Relaxed crystal structures

RbH2PO4 (I-42d), relaxed in r2SCAN:
{"group": "I-42d", "cell": {"a": 7.567, "c": 7.267}, "sites": [["P", "4a", 0, 0, 0], ["Rb", "4b", 0, 0, 0.5], ["O", "16e", 0.1404, 0.0916, 0.1211], ["H", "8d", 0.1359, 0.25, 0.125]]}

RbOH·H2O (Cmc21), relaxed in r2SCAN:
{"group": "Cmc2_1", "cell": {"a": 4.221, "b": 10.916, "c": 5.976}, "sites": [["Rb", "4a", 0, 0.1526, 0], ["O", "4a", 0, 0.5333, 0.3983], ["O", "4a", 0, 0.1591, 0.5095], ["H", "4a", 0, 0.5106, 0.2417], ["H", "8b", 0.1915, 0.1087, 0.4646]]}

RbHP2O6 (Cc), relaxed in r2SCAN:
{"group": "Cc", "cell": {"a": 8.885, "b": 9.148, "c": 6.364, "beta": 134.17}, "sites": [["Rb", "4a", 0, 0.1447, 0], ["H", "4a", 0.2041, 0.0556, 0.887], ["P", "4a", 0.0349, 0.4936, 0.2897], ["P", "4a", 0.2685, 0.2587, 0.7583], ["O", "4a", 0.0194, 0.1843, 0.5238], ["O", "4a", 0.0239, 0.4373, 0.0255], ["O", "4a", 0.2073, 0.374, 0.8989], ["O", "4a", 0.2193, 0.3746, 0.5218], ["O", "4a", 0.3184, 0.1228, 0.0181], ["O", "4a", 0.3301, 0.1259, 0.639]]}

RbH2PO4 (P21), relaxed in r2SCAN:
{"group": "P2_1", "cell": {"a": 7.679, "b": 6.045, "c": 4.874, "beta": 110.67}, "sites": [["Rb", "2a", 0.2557, 0.25, 0.0297], ["P", "2a", 0.2488, 0.7638, 0.53], ["O", "2a", 0.4114, 0.7464, 0.405], ["O", "2a", 0.3383, 0.7759, 0.8579], ["O", "2a", 0.1413, 0.537, 0.4304], ["O", "2a", 0.1206, 0.9549, 0.3884], ["H", "2a", 0.3739, 0.7564, 0.1859], ["H", "2a", 0.0325, 0.5097, 0.5023]]}

RbH2PO4 (P2/m), relaxed in r2SCAN:
{"group": "P2/m", "cell": {"a": 3.359, "b": 3.353, "c": 7.064, "beta": 85.66}, "sites": [["P", "1a", 0, 0, 0], ["O", "1b", 0, 0.5, 0], ["O", "1d", 0.5, 0, 0], ["Rb", "1h", 0.5, 0.5, 0.5], ["O", "2m", -0.017, 0, 0.2544], ["H", "2m", 0.2712, 0, 0.2499]]}

RbH2PO4 (P21/c), relaxed in r2SCAN:
{"group": "P2_1/c", "cell": {"a": 7.182, "b": 4.579, "c": 4.677, "beta": 90.3}, "sites": [["P", "2a", 0, 0, 0], ["Rb", "2d", 0.5, 0, 0.5], ["O", "4e", -0.0511, 0.2972, 0.2031], ["O", "4e", 0.2389, 0.0957, -0.0048], ["H", "4e", 0.2334, 0.217, 0.1688]]}
